Relaxed surfaces of Ba2Sr2Au3 (I213)

Miller indices refer to the conventional cell with roughly a = 10.0 Å. A slab's termination, or an adsorbate's site, needn't be the most stable one. Unless it was free, the lattice is the bulk crystal's, which may come from another functional.

A (211) slab (18 Au, 12 Ba and 12 Sr atoms), relaxed in RPBE with the first 18 atoms held:
42
Lattice="8.7772 0 0 0 14.3332 0 0 0 27.703" pbc="T T F"
Ba 4.029 0 11.505
Sr 8.41 7.167 11.528
Sr 5.484 9.85 12.038
Ba 1.104 11.63 12.049
Ba 2.541 3.583 12.557
Sr 6.954 3.583 12.557
Au 5.172 6.335 13.037
Au 0.679 0.96 13.111
Sr 2.558 8.067 14.106
Au 8.098 9.79 14.072
Au 3.605 11.582 14.146
Ba 6.955 13.453 14.118
Au 0.679 5.375 14.552
Au 5.172 1.792 14.7
Ba 6.955 7.167 15.642
Sr 2.558 0 15.665
Sr 8.41 2.683 16.175
Ba 4.029 4.463 16.187
Ba 7.184 4.897 8.026
Sr 2.719 2.263 8.182
Ba 8.625 10.438 8.438
Sr 4.223 11.005 8.625
Au 1.93 13.358 9.058
Au 6.312 8.216 9.179
Ba 3.701 6.327 9.891
Sr 8.125 0.85 9.973
Au 5.18 2.929 10.003
Au 0.642 4.091 10.056
Au 6.669 12.344 10.519
Au 2.289 9.104 10.613
Sr 1.073 10.7 16.883
Ba 5.429 10.802 17.047
Au 8.112 13.686 17.14
Au 3.556 7.85 17.165
Au 2.305 2.527 18.04
Sr 5.373 1.087 18.213
Au 6.67 4.342 18.223
Au 3.237 12.855 18.402
Ba 0.935 5.953 18.521
Au 7.749 8.709 18.494
Sr 5.356 6.878 19.568
Ba 0.887 0.274 19.723

A (211) slab (18 Au, 12 Ba and 12 Sr atoms), relaxed in RPBE with the first 20 atoms held:
42
Lattice="8.7772 0 0 0 14.3332 0 0 0 27.703" pbc="T T F"
Ba 7.184 4.897 6.776
Sr 2.719 2.263 6.932
Ba 8.625 10.438 7.188
Sr 4.223 11.005 7.375
Au 1.93 13.358 7.808
Au 6.312 8.216 7.929
Ba 3.701 6.327 8.641
Sr 8.125 0.85 8.723
Au 5.18 2.929 8.753
Au 0.642 4.091 8.806
Au 6.669 12.344 9.269
Au 2.289 9.104 9.363
Ba 4.029 0 10.255
Sr 8.41 7.167 10.278
Sr 5.484 9.85 10.788
Ba 1.104 11.63 10.799
Ba 2.541 3.583 11.307
Sr 6.954 3.583 11.307
Au 5.172 6.335 11.787
Au 0.679 0.96 11.861
Sr 2.529 8.121 12.903
Au 8.198 9.841 12.889
Ba 6.89 13.263 12.946
Au 3.663 11.413 13.13
Au 5.178 1.73 13.421
Au 0.702 5.367 13.421
Sr 2.518 14.248 14.346
Ba 6.977 7.307 14.375
Sr 8.4 2.516 14.738
Ba 4.162 4.588 14.801
Sr 1.067 10.687 15.74
Au 8.076 13.63 15.937
Au 3.622 7.835 15.959
Ba 5.415 10.818 16.1
Au 2.346 2.552 16.53
Sr 5.332 1.105 16.88
Au 6.756 4.185 16.909
Ba 0.964 5.818 17.08
Au 3.141 12.943 17.199
Au 7.78 8.607 17.317
Sr 5.418 6.678 18.296
Ba 0.83 0.535 18.408

A (211) slab with H added as an adsorbate (18 Au, 12 Ba, 1 H and 12 Sr atoms), relaxed in RPBE with the first 22 atoms held:
43
Lattice="8.7772 0 0 0 14.3332 0 0 0 27.703" pbc="T T F"
Ba 0.887 0.274 6.73
Sr 5.356 6.878 6.885
Ba 0.935 5.953 7.932
Au 7.749 8.709 7.959
Au 3.237 12.855 8.051
Sr 5.373 1.087 8.24
Au 6.67 4.342 8.23
Au 2.305 2.527 8.413
Au 3.556 7.85 9.288
Au 8.112 13.686 9.313
Ba 5.429 10.802 9.406
Sr 1.073 10.7 9.57
Sr 8.41 2.683 10.278
Ba 4.029 4.463 10.266
Sr 2.558 0 10.788
Ba 6.955 7.167 10.811
Au 5.172 1.792 11.753
Au 0.679 5.375 11.901
Sr 2.558 8.067 12.347
Au 3.605 11.582 12.307
Ba 6.955 13.453 12.335
Au 8.098 9.79 12.381
Au 0.67 0.991 13.388
Au 5.142 6.372 13.621
Sr 7.099 3.656 13.803
Ba 2.682 3.608 13.905
Sr 5.477 9.764 14.337
Ba 1.079 11.743 14.363
Sr 8.43 7.206 14.988
Ba 4.094 14.289 15.061
Au 2.294 9.176 15.786
Au 6.711 12.312 15.897
Au 5.315 2.784 16.251
Au 0.653 4.174 16.382
Sr 8.223 0.867 16.482
Ba 3.554 6.406 16.813
Au 6.284 8.262 17.272
Au 1.98 13.374 17.461
Sr 4.258 10.987 17.796
Ba 8.661 10.474 17.992
Sr 2.91 2.6 18.247
Ba 6.9 4.862 18.313
H 4.261 4.675 18.83

A (211) slab with H added as an adsorbate (18 Au, 12 Ba, 1 H and 12 Sr atoms), relaxed in RPBE with the first 22 atoms held:
43
Lattice="8.7772 0 0 0 14.3332 0 0 0 27.703" pbc="T T F"
Ba 0.887 0.274 6.73
Sr 5.356 6.878 6.885
Ba 0.935 5.953 7.932
Au 7.749 8.709 7.959
Au 3.237 12.855 8.051
Sr 5.373 1.087 8.24
Au 6.67 4.342 8.23
Au 2.305 2.527 8.413
Au 3.556 7.85 9.288
Au 8.112 13.686 9.313
Ba 5.429 10.802 9.406
Sr 1.073 10.7 9.57
Sr 8.41 2.683 10.278
Ba 4.029 4.463 10.266
Sr 2.558 0 10.788
Ba 6.955 7.167 10.811
Au 5.172 1.792 11.753
Au 0.679 5.375 11.901
Sr 2.558 8.067 12.347
Au 3.605 11.582 12.307
Ba 6.955 13.453 12.335
Au 8.098 9.79 12.381
Au 0.651 0.945 13.488
Au 5.137 6.346 13.524
Ba 2.699 3.526 13.802
Sr 7.041 3.61 13.891
Sr 5.483 9.766 14.322
Ba 1.082 11.747 14.381
Sr 8.439 7.223 14.98
Ba 4.103 14.302 15.078
Au 2.313 9.146 15.784
Au 6.698 12.283 15.932
Au 0.717 4.321 16.164
Au 5.134 2.902 16.42
Ba 3.725 6.346 16.6
Sr 8.071 0.817 16.655
Au 6.329 8.245 17.3
Au 1.948 13.307 17.42
Sr 4.275 10.951 17.792
Ba 8.676 10.431 18
Sr 2.46 2.299 18.192
Ba 7.304 4.495 18.396
H 8.759 2.273 18.67

A (211) slab (18 Au, 12 Ba and 12 Sr atoms), relaxed in RPBE with the first 22 atoms held:
42
Lattice="8.7772 0 0 0 14.3332 0 0 0 27.703" pbc="T T F"
Ba 0.887 0.274 6.73
Sr 5.356 6.878 6.885
Ba 0.935 5.953 7.932
Au 7.749 8.709 7.959
Au 3.237 12.855 8.051
Sr 5.373 1.087 8.24
Au 6.67 4.342 8.23
Au 2.305 2.527 8.413
Au 3.556 7.85 9.288
Au 8.112 13.686 9.313
Ba 5.429 10.802 9.406
Sr 1.073 10.7 9.57
Sr 8.41 2.683 10.278
Ba 4.029 4.463 10.266
Sr 2.558 0 10.788
Ba 6.955 7.167 10.811
Au 5.172 1.792 11.753
Au 0.679 5.375 11.901
Sr 2.558 8.067 12.347
Au 3.605 11.582 12.307
Ba 6.955 13.453 12.335
Au 8.098 9.79 12.381
Au 0.632 0.996 13.402
Au 5.13 6.347 13.546
Ba 2.665 3.57 13.871
Sr 7.048 3.643 13.868
Sr 5.495 9.75 14.326
Ba 1.098 11.757 14.367
Sr 8.472 7.185 14.974
Ba 4.128 0.011 15.09
Au 2.303 9.153 15.758
Au 6.701 12.309 15.893
Au 5.233 2.962 16.435
Au 0.701 4.128 16.375
Sr 8.144 0.868 16.497
Ba 3.655 6.374 16.637
Au 6.332 8.228 17.267
Au 1.96 13.367 17.432
Sr 4.256 10.959 17.771
Ba 8.666 10.44 17.976
Sr 2.747 2.3 18.278
Ba 7.21 4.943 18.406

A (211) slab with O added as an adsorbate (18 Au, 12 Ba, 1 O and 12 Sr atoms), relaxed in RPBE with the first 22 atoms held:
43
Lattice="8.7772 0 0 0 14.3332 0 0 0 27.703" pbc="T T F"
Ba 0.887 0.274 6.73
Sr 5.356 6.878 6.885
Ba 0.935 5.953 7.932
Au 7.749 8.709 7.959
Au 3.237 12.855 8.051
Sr 5.373 1.087 8.24
Au 6.67 4.342 8.23
Au 2.305 2.527 8.413
Au 3.556 7.85 9.288
Au 8.112 13.686 9.313
Ba 5.429 10.802 9.406
Sr 1.073 10.7 9.57
Sr 8.41 2.683 10.278
Ba 4.029 4.463 10.266
Sr 2.558 0 10.788
Ba 6.955 7.167 10.811
Au 5.172 1.792 11.753
Au 0.679 5.375 11.901
Sr 2.558 8.067 12.347
Au 3.605 11.582 12.307
Ba 6.955 13.453 12.335
Au 8.098 9.79 12.381
Au 0.716 1.083 13.373
Au 5.227 6.405 13.581
Sr 7.124 3.665 13.763
Ba 2.724 3.863 14.136
Sr 5.434 9.763 14.325
Ba 1.037 11.681 14.367
Ba 3.963 14.259 14.93
Sr 8.381 7.248 14.968
Au 2.275 9.113 15.759
Au 6.646 12.339 15.845
Au 5.368 2.528 16.139
Sr 8.215 0.872 16.422
Au 0.426 4.225 16.449
Au 6.061 8.376 17.224
Au 1.872 13.301 17.388
Sr 4.155 11.037 17.777
Ba 2.743 6.669 17.978
Ba 8.525 10.526 17.991
Ba 6.36 5 18.185
Sr 2.975 2.729 18.264
O 4.003 4.756 18.676

A (211) slab with O added as an adsorbate (18 Au, 12 Ba, 1 O and 12 Sr atoms), relaxed in RPBE with the first 22 atoms held:
43
Lattice="8.7772 0 0 0 14.3332 0 0 0 27.703" pbc="T T F"
Ba 0.887 0.274 6.73
Sr 5.356 6.878 6.885
Ba 0.935 5.953 7.932
Au 7.749 8.709 7.959
Au 3.237 12.855 8.051
Sr 5.373 1.087 8.24
Au 6.67 4.342 8.23
Au 2.305 2.527 8.413
Au 3.556 7.85 9.288
Au 8.112 13.686 9.313
Ba 5.429 10.802 9.406
Sr 1.073 10.7 9.57
Sr 8.41 2.683 10.278
Ba 4.029 4.463 10.266
Sr 2.558 0 10.788
Ba 6.955 7.167 10.811
Au 5.172 1.792 11.753
Au 0.679 5.375 11.901
Sr 2.558 8.067 12.347
Au 3.605 11.582 12.307
Ba 6.955 13.453 12.335
Au 8.098 9.79 12.381
Au 0.671 0.912 13.532
Au 5.144 6.337 13.513
Ba 2.683 3.521 13.816
Sr 7.056 3.612 13.946
Sr 5.447 9.773 14.285
Ba 1.08 11.719 14.379
Sr 8.42 7.316 14.952
Ba 4.089 14.267 15.064
Au 2.349 9.133 15.795
Au 6.697 12.192 15.916
Au 0.795 4.633 16.143
Au 5.022 2.88 16.385
Ba 3.819 6.331 16.607
Sr 8.014 0.673 16.784
Au 6.295 8.433 17.213
Au 1.965 13.159 17.393
Sr 4.315 10.962 17.82
Ba 8.746 10.417 18.044
Sr 2.272 2.196 18.222
O 8.753 2.193 18.425
Ba 7.439 4.104 18.554

A (211) slab with OH added as an adsorbate (18 Au, 12 Ba, 1 H, 1 O and 12 Sr atoms), relaxed in RPBE with the first 22 atoms held:
44
Lattice="8.7772 0 0 0 14.3332 0 0 0 27.703" pbc="T T F"
Ba 0.887 0.274 6.73
Sr 5.356 6.878 6.885
Ba 0.935 5.953 7.932
Au 7.749 8.709 7.959
Au 3.237 12.855 8.051
Sr 5.373 1.087 8.24
Au 6.67 4.342 8.23
Au 2.305 2.527 8.413
Au 3.556 7.85 9.288
Au 8.112 13.686 9.313
Ba 5.429 10.802 9.406
Sr 1.073 10.7 9.57
Sr 8.41 2.683 10.278
Ba 4.029 4.463 10.266
Sr 2.558 0 10.788
Ba 6.955 7.167 10.811
Au 5.172 1.792 11.753
Au 0.679 5.375 11.901
Sr 2.558 8.067 12.347
Au 3.605 11.582 12.307
Ba 6.955 13.453 12.335
Au 8.098 9.79 12.381
Au 0.669 0.988 13.388
Au 5.136 6.361 13.611
Sr 7.101 3.655 13.803
Ba 2.691 3.59 13.915
Sr 5.486 9.761 14.332
Ba 1.075 11.742 14.364
Sr 8.431 7.191 14.997
Ba 4.092 14.259 15.084
Au 2.299 9.175 15.756
Au 6.722 12.298 15.914
Au 5.335 2.728 16.225
Au 0.626 4.173 16.362
Sr 8.232 0.867 16.485
Ba 3.559 6.429 16.798
Au 6.29 8.277 17.267
Au 1.967 13.315 17.46
Sr 4.269 10.955 17.805
Ba 8.678 10.442 17.999
Sr 2.943 2.664 18.281
Ba 6.879 4.837 18.358
O 4.224 4.709 18.958
H 3.946 5.141 19.785

A (211) slab with OH added as an adsorbate (18 Au, 12 Ba, 1 H, 1 O and 12 Sr atoms), relaxed in RPBE with the first 22 atoms held:
44
Lattice="8.7772 0 0 0 14.3332 0 0 0 27.703" pbc="T T F"
Ba 0.887 0.274 6.73
Sr 5.356 6.878 6.885
Ba 0.935 5.953 7.932
Au 7.749 8.709 7.959
Au 3.237 12.855 8.051
Sr 5.373 1.087 8.24
Au 6.67 4.342 8.23
Au 2.305 2.527 8.413
Au 3.556 7.85 9.288
Au 8.112 13.686 9.313
Ba 5.429 10.802 9.406
Sr 1.073 10.7 9.57
Sr 8.41 2.683 10.278
Ba 4.029 4.463 10.266
Sr 2.558 0 10.788
Ba 6.955 7.167 10.811
Au 5.172 1.792 11.753
Au 0.679 5.375 11.901
Sr 2.558 8.067 12.347
Au 3.605 11.582 12.307
Ba 6.955 13.453 12.335
Au 8.098 9.79 12.381
Au 0.651 0.945 13.479
Au 5.137 6.343 13.519
Ba 2.7 3.52 13.802
Sr 7.053 3.617 13.903
Sr 5.475 9.768 14.317
Ba 1.088 11.747 14.373
Sr 8.432 7.25 14.975
Ba 4.106 14.306 15.097
Au 2.324 9.152 15.778
Au 6.704 12.276 15.913
Au 0.739 4.406 16.14
Au 5.105 2.917 16.399
Ba 3.725 6.347 16.6
Sr 8.075 0.79 16.655
Au 6.315 8.289 17.277
Au 1.949 13.257 17.408
Sr 4.29 10.96 17.799
Ba 8.693 10.43 18.003
Sr 2.427 2.319 18.203
Ba 7.325 4.455 18.411
O 8.73 2.183 18.767
H 8.516 1.658 19.56

A (431) slab (36 Au, 24 Ba and 24 Sr atoms), relaxed in r2SCAN+rVV10 with the first 35 atoms held:
84
Lattice="8.4582 0 0 2.8194 28.7523 0 0 0 29.4643" pbc="T T F"
Ba 1.043 10.34 12.159
Au 9.1 23.801 12.342
Sr 10.911 26.442 12.657
Au 7.816 17.365 13.125
Sr 8.091 20.845 13.116
Au 7.816 27.999 13.082
Au 7.816 12.693 13.471
Au 0.642 0.881 13.646
Ba 3.863 22.571 13.615
Au 6.281 4.623 13.689
Sr 3.92 7.188 13.864
Ba 8.148 7.188 13.864
Sr 5.272 10.771 13.904
Ba 6.682 25.147 13.903
Ba 3.863 2.599 14.075
Au 3.461 16.06 14.258
Sr 5.272 18.701 14.573
Au 2.177 9.624 15.04
Sr 2.452 13.104 15.032
Au 2.177 20.258 14.997
Au 2.177 4.952 15.386
Ba 6.682 14.83 15.531
Au 6.281 21.893 15.562
Au 3.461 25.635 15.604
Sr 8.091 3.03 15.819
Ba 9.501 17.406 15.818
Ba 5.329 28.199 15.78
Sr 9.559 28.199 15.78
Ba 9.501 23.61 15.99
Au 6.281 8.319 16.173
Sr 8.091 10.96 16.488
Sr 5.272 5.363 16.947
Au 4.997 12.517 16.913
Au 4.997 1.883 16.955
Au 7.816 25.963 17.302
Ba 5.709 1.727 7.986
Au 9.282 24.411 8.186
Ba 3.733 26.267 8.163
Sr 1.381 2.214 8.408
Au 6.091 28.473 8.412
Sr 8.395 7.158 9.335
Au 7.545 4.044 9.501
Au 10.78 28.528 9.743
Ba 4.368 9.819 9.85
Ba 2.668 22.614 10.003
Sr 6.955 22.852 10
Sr 8.125 26.582 10.001
Au 3.582 16.468 10.096
Ba 6.521 18.21 10.209
Au 8.9 20.333 10.217
Au 3.683 2.596 10.549
Sr 4.988 5.476 10.626
Au 4.974 25.17 11.027
Au 2.34 7.363 11.219
Sr 5.215 28.581 11.336
Au 6.3 8.309 11.671
Au 5.133 20.562 11.651
Ba 6.687 1.709 11.801
Ba 5.418 14.675 11.944
Sr 9.734 14.919 11.872
Ba 1.176 4.27 11.955
Au 3.36 12.351 11.97
Sr 2.48 18.608 11.989
Au 9.204 14.168 17.362
Au 6.184 17.634 17.365
Ba 0.806 7.089 17.483
Sr 5.193 23.958 17.542
Ba 3.995 9.784 17.777
Sr 3.887 20.177 17.826
Au 0.581 0.467 18.004
Ba 8.127 20.364 18.06
Ba 3.687 15.446 18.199
Sr 2.383 3.071 18.371
Au 7.956 4.465 18.526
Au 10.642 22.901 18.816
Sr 10.857 26.253 18.843
Au 1.825 18.023 18.912
Sr 7.91 16.081 19.423
Ba 6.244 27.845 19.523
Ba 6.748 1.832 19.636
Au 5.835 21.832 19.686
Sr 7.971 24.008 20.231
Au 4.967 25.063 20.397
Ba 3.489 22.527 21.566

A (413) slab (36 Au, 24 Ba and 24 Sr atoms), relaxed in r2SCAN+rVV10 with the first 35 atoms held:
84
Lattice="8.4582 0 0 -2.8194 28.7523 0 0 0 28.682" pbc="T T F"
Ba 3.863 22.283 12.335
Au 3.461 15.006 12.428
Au 3.461 25.936 12.385
Au 6.281 1.634 12.518
Au 4.997 9.876 12.778
Au -0.642 13.322 12.821
Sr -0.367 20.557 12.833
Ba 3.863 3.605 13.12
Ba 2.509 7.188 13.082
Sr 6.74 7.188 13.082
Sr 2.452 17.982 13.121
Sr 2.452 11.778 13.292
Au -0.642 27.118 13.646
Ba 1.043 24.428 13.791
Ba 1.043 1.272 14.25
Au 0.642 4.924 14.3
Au -2.177 22.747 14.343
Au 0.642 9.375 14.433
Au -0.642 17.617 14.694
Au 2.177 21.063 14.737
Sr 2.452 28.298 14.748
Ba 6.682 11.346 15.036
Sr 1.101 14.929 14.997
Ba 5.329 14.929 14.997
Sr 5.272 25.723 15.037
Sr 5.272 19.519 15.207
Au 4.997 6.107 15.562
Ba 6.682 3.417 15.706
Ba 3.863 9.013 16.166
Au 3.461 12.665 16.216
Au 3.461 1.735 16.259
Au 3.461 17.116 16.348
Au 2.177 25.358 16.609
Au 7.816 0.052 16.652
Sr -0.367 7.286 16.663
Ba 1.055 0.587 7.77
Ba 7.029 6.383 8.359
Au -0.12 3.415 8.576
Au 3.371 28.115 8.83
Sr 2.519 4.979 9.095
Au 4.618 22.614 9.233
Au -0.479 26.736 9.205
Ba 2.79 19.908 9.316
Sr -1.421 20.505 9.254
Sr 5.454 2.385 9.358
Sr 2.4 24.972 9.395
Ba 3.731 8.907 9.91
Au 2.337 11.779 10.229
Ba 1.16 14.783 10.36
Au 2.166 2.088 10.531
Au 0.651 7.134 10.593
Au 0.446 18.268 10.659
Au 0.903 22.401 10.652
Au 5.099 5.552 10.791
Sr 5.252 12.834 10.973
Ba -1.714 24.408 10.952
Sr -0.287 10.188 11.224
Sr 1.167 28.229 11.242
Ba 5.408 28.153 11.22
Sr -0.317 4.01 11.541
Ba 6.395 16.768 11.824
Au 5.087 19.541 11.764
Sr 2.442 4.752 16.822
Ba 1.093 19.053 16.97
Sr 4.009 22.648 16.978
Ba -0.316 22.868 17.075
Sr -0.414 27.29 17.11
Au -0.715 13.929 17.355
Au 6.445 20.243 17.908
Au 5.952 24.991 17.921
Ba 0.968 10.959 17.959
Au 6.437 9.484 18.05
Ba 6.253 16.892 18.247
Au 2.206 7.641 18.395
Au 7.807 4.551 18.456
Sr 2.174 14.985 18.459
Sr 5.401 12.352 18.725
Sr 1.133 1.789 18.85
Ba 3.587 26.902 18.885
Ba 5.27 2.18 19.047
Sr 5.16 6.545 19.053
Au 0.666 28.421 19.75
Au 3.025 4.261 19.783
Ba 0.757 6.194 20.705

A (312) slab (24 Au, 16 Ba and 16 Sr atoms), relaxed in r2SCAN+rVV10 with the first 27 atoms held:
56
Lattice="8.4582 0 0 2.8194 21.0984 0 0 0 27.9379" pbc="T T F"
Ba 3.863 2.456 12.207
Ba 6.682 15.598 12.155
Au 4.997 18.29 12.255
Au 4.997 8.733 12.436
Ba 2.509 6.028 12.494
Sr 6.74 6.028 12.494
Au 3.461 13.873 12.552
Au 7.816 12.161 12.791
Ba 1.043 0.03 13.12
Sr 2.452 10.58 13.12
Au 0.642 3.663 13.502
Sr 2.452 16.773 13.513
Sr 8.091 19.364 13.46
Au 9.1 8.083 14.038
Ba 6.682 2.034 14.765
Ba 6.682 9.992 14.817
Au 4.997 4.726 14.865
Au 7.816 16.268 15.046
Ba 5.329 13.563 15.104
Sr 9.559 13.563 15.104
Au 3.461 0.31 15.163
Au 10.636 19.696 15.402
Ba 3.863 7.565 15.731
Sr 5.272 18.115 15.73
Sr 2.452 3.21 16.124
Sr 8.091 5.801 16.07
Au 3.461 11.198 16.112
Ba 7.02 6.274 7.878
Sr 2.735 3.776 8.51
Au 6.274 9.441 8.554
Ba 3.588 7.987 9.421
Ba 2.774 19.283 9.848
Sr 6.948 19.839 9.943
Au 1.881 1.019 10.039
Au 9.138 5.939 10.031
Au 2.31 10.815 10.083
Au 5.015 4.923 10.19
Ba 9.718 13.801 10.415
Sr 7.798 2.924 10.479
Sr 5.299 11.688 10.789
Sr 8.182 9.12 10.919
Au 8.966 17.411 11.014
Au 6.434 0.345 11.558
Au 3.289 15.652 16.263
Au 7.572 12.045 17.132
Ba 9.481 17.424 17.418
Au 7.725 2.907 17.613
Sr 0.99 0.18 17.737
Au 6.427 7.873 17.66
Ba 9.397 9.378 17.721
Ba 5.292 0.423 17.923
Au 2.193 6.041 17.853
Sr 5.132 4.835 18.407
Sr 5.227 10.596 18.57
Au 3.059 2.369 18.997
Ba 0.78 4.294 19.975

A (110) slab (24 Au, 16 Ba and 16 Sr atoms), relaxed in r2SCAN+rVV10 with the first 26 atoms held:
56
Lattice="8.4582 0 0 -2.8194 15.9489 0 0 0 29.6121" pbc="T T F"
Au 2.177 4.53 12.139
Au 4.997 12.505 12.139
Sr -0.367 6.5 12.181
Sr 2.452 14.474 12.181
Ba -0.31 1.994 13.08
Sr 3.92 1.994 13.08
Sr -1.719 9.968 13.08
Ba 2.509 9.968 13.08
Au 6.281 4.441 13.866
Au 0.642 12.416 13.866
Ba 3.863 6.499 13.977
Ba -1.776 14.474 13.977
Au 6.281 0.089 14.806
Au 0.642 8.063 14.806
Ba 1.043 4.506 15.635
Ba 3.863 12.48 15.635
Au 2.177 1.54 15.746
Au 4.997 9.514 15.746
Sr 5.272 2.949 16.533
Ba 6.682 6.938 16.533
Sr -0.367 10.924 16.533
Ba 1.043 14.912 16.533
Sr 8.091 0.519 17.431
Sr 2.452 8.493 17.431
Au 3.461 5.438 17.473
Au -2.177 13.412 17.473
Au 3.477 3.981 8.15
Ba 4.137 0.677 8.577
Ba 6.9 8.465 8.646
Au -0.493 5.635 9.236
Au 2.337 13.699 9.207
Ba 0.895 2.884 9.608
Sr 2.454 6.772 9.588
Ba 3.615 10.852 9.61
Sr 5.257 14.873 9.693
Sr 5.321 4.46 10.55
Sr -0.301 12.459 10.566
Au 6.247 1.351 10.735
Au 0.646 9.336 10.666
Au 4.998 7.901 11.207
Au -0.574 15.865 11.17
Au -0.666 3.87 18.44
Au 2.156 11.848 18.4
Au 5.066 0.523 18.896
Au -0.527 8.5 18.928
Sr 5.3 10.431 19.028
Sr 2.451 2.438 19.087
Sr 3.951 13.96 19.93
Sr 1.275 5.922 20.01
Ba 5.491 6.11 20.001
Ba -0.193 14.148 20.004
Au 0.388 0.36 20.408
Au 3.338 8.326 20.369
Ba 6.439 2.313 21.01
Ba 1.011 10.257 20.985
Au 3.566 4.054 21.447

A (413) slab (36 Au, 24 Ba and 24 Sr atoms), relaxed in r2SCAN+rVV10 with the first 42 atoms held:
84
Lattice="8.4582 0 0 -2.8194 28.7523 0 0 0 29.9933" pbc="T T F"
Au 4.997 9.876 12.174
Au -0.642 13.322 12.217
Sr -0.367 20.557 12.229
Ba 3.863 3.605 12.516
Ba 2.509 7.188 12.478
Sr 6.74 7.188 12.478
Sr 2.452 17.982 12.517
Sr 2.452 11.778 12.688
Au -0.642 27.118 13.042
Ba 1.043 24.428 13.187
Ba 1.043 1.272 13.646
Au 0.642 4.924 13.696
Au -2.177 22.747 13.739
Au 0.642 9.375 13.829
Au -0.642 17.617 14.09
Au 2.177 21.063 14.133
Sr 2.452 28.298 14.144
Ba 6.682 11.346 14.432
Sr 1.101 14.929 14.393
Ba 5.329 14.929 14.393
Sr 5.272 25.723 14.433
Sr 5.272 19.519 14.603
Au 4.997 6.107 14.958
Ba 6.682 3.417 15.102
Ba 3.863 9.013 15.562
Au 3.461 12.665 15.612
Au 3.461 1.735 15.655
Au 3.461 17.116 15.744
Au 7.816 0.052 16.048
Au 2.177 25.358 16.005
Sr -0.367 7.286 16.059
Sr 2.452 4.711 16.348
Ba 1.043 19.087 16.347
Ba -0.31 22.67 16.309
Sr 3.92 22.67 16.309
Sr -0.367 27.26 16.519
Au -0.642 13.848 16.873
Ba 1.043 11.158 17.017
Ba 6.682 16.754 17.477
Au 6.281 20.406 17.527
Au 6.281 9.476 17.57
Au -2.177 24.857 17.66
Ba 7.1 6.514 7.798
Sr 2.765 4.455 8.702
Ba 3.673 8.657 9.211
Au 2.419 11.512 9.64
Ba 1.214 14.395 9.766
Au 0.741 6.822 9.985
Au 5.062 5.766 10.283
Sr 5.27 12.724 10.408
Au 1.901 1.927 10.498
Sr -0.251 10.036 10.586
Ba 5.6 27.873 10.56
Sr 1.322 28.429 10.598
Sr 7.858 3.871 10.828
Ba 6.421 16.693 11.237
Au 5.129 19.549 11.536
Ba 4.08 22.538 11.598
Au 3.434 14.928 11.911
Au 3.336 26.12 11.895
Au 6.429 1.425 12.075
Au 7.884 4.404 17.796
Sr 2.417 14.989 17.894
Au 2.133 7.871 18.127
Sr 5.256 12.49 18.143
Sr 1.206 1.651 18.252
Ba 5.373 1.929 18.346
Ba 3.74 26.707 18.292
Sr 5.219 6.315 18.433
Au 1.948 21.327 18.451
Au 3.147 4 19.233
Au 0.756 28.237 19.18
Au 0.799 17.228 19.346
Ba 3.762 18.709 19.263
Au 4.988 15.396 19.667
Au 2.165 12.302 19.755
Sr -0.404 20.031 20.031
Ba 0.734 5.838 20.214
Sr 3.961 9.554 20.215
Ba -0.345 9.9 20.344
Sr -0.493 14.307 20.355
Au 6.312 7.406 21.085
Au 5.866 12.008 21.105
Ba 3.574 13.956 21.988

A (411) slab (30 Au, 20 Ba and 20 Sr atoms), relaxed in r2SCAN+rVV10 with the first 27 atoms held:
70
Lattice="13.8121 0 0 -6.9061 14.65 0 0 0 27.6556" pbc="T T F"
Au -4.393 12.95 11.638
Sr 6.906 3.891 11.699
Au 6.12 7.252 12.214
Sr 3.453 5.452 12.251
Au 5.18 11.838 12.424
Ba 11.257 2.653 12.504
Sr 7.805 9.979 12.503
Au -2.667 9.025 12.841
Ba 6.906 14.471 12.85
Ba 3.453 1.383 13.402
Au 0.94 3.328 13.416
Ba -0.898 5.909 13.655
Sr 2.554 13.234 13.654
Au 1.727 7.696 13.781
Au 9.419 4.811 13.94
Sr 0 10.402 14.001
Au -0.786 13.764 14.516
Sr -3.453 11.963 14.553
Au 5.18 3.699 14.727
Sr 7.805 1.84 14.805
Ba 4.351 9.164 14.806
Au 11.145 0.886 15.143
Ba 6.906 6.332 15.152
Ba -3.453 7.895 15.704
Au 7.846 9.839 15.718
Sr 2.554 5.095 15.957
Ba 6.008 12.42 15.957
Ba 4.856 3.827 7.991
Ba 10.208 2.967 8.755
Au 7.763 5.048 8.994
Ba 5.99 7.627 9.039
Sr 2.501 0.287 9.206
Au 2.894 6.318 9.407
Au 8.546 9.394 9.565
Sr 6.898 12.092 9.585
Au 12.974 0.702 9.837
Sr 3.291 13.532 10.016
Sr 0.854 3.569 10.165
Ba -2.539 10.86 10.229
Ba 0.067 7.753 10.292
Au -1.791 5.103 10.493
Au 4.011 2.624 10.641
Au 0.873 11.486 11.149
Sr 9.486 6.738 11.21
Ba 3.377 9.496 11.202
Ba -0.788 14.296 11.256
Au 8.754 1.218 11.546
Au -5.15 14.159 16.126
Sr 0.041 2.231 16.197
Au 2.497 11.363 16.313
Au -1.708 10.335 16.652
Au -0.616 5.467 16.768
Ba 4.446 0.995 16.984
Sr 10.329 3.843 16.997
Sr 0.857 8.372 16.991
Au 4.076 7.447 17.593
Ba -0.041 12.797 17.653
Au 7.663 1.674 17.849
Au 8.437 6.13 17.957
Sr -4.285 11.587 18.157
Ba 3.632 14.601 18.21
Au 2.455 3.001 18.301
Sr 6.854 8.708 18.442
Ba 5.629 4.494 18.589
Au 12.495 2.36 18.935
Sr 3.558 10.372 19.044
Au 6.371 11.933 19.017
Sr 1.077 0.254 19.367
Au -2.752 13.864 19.55
Ba 0.414 4.907 19.656
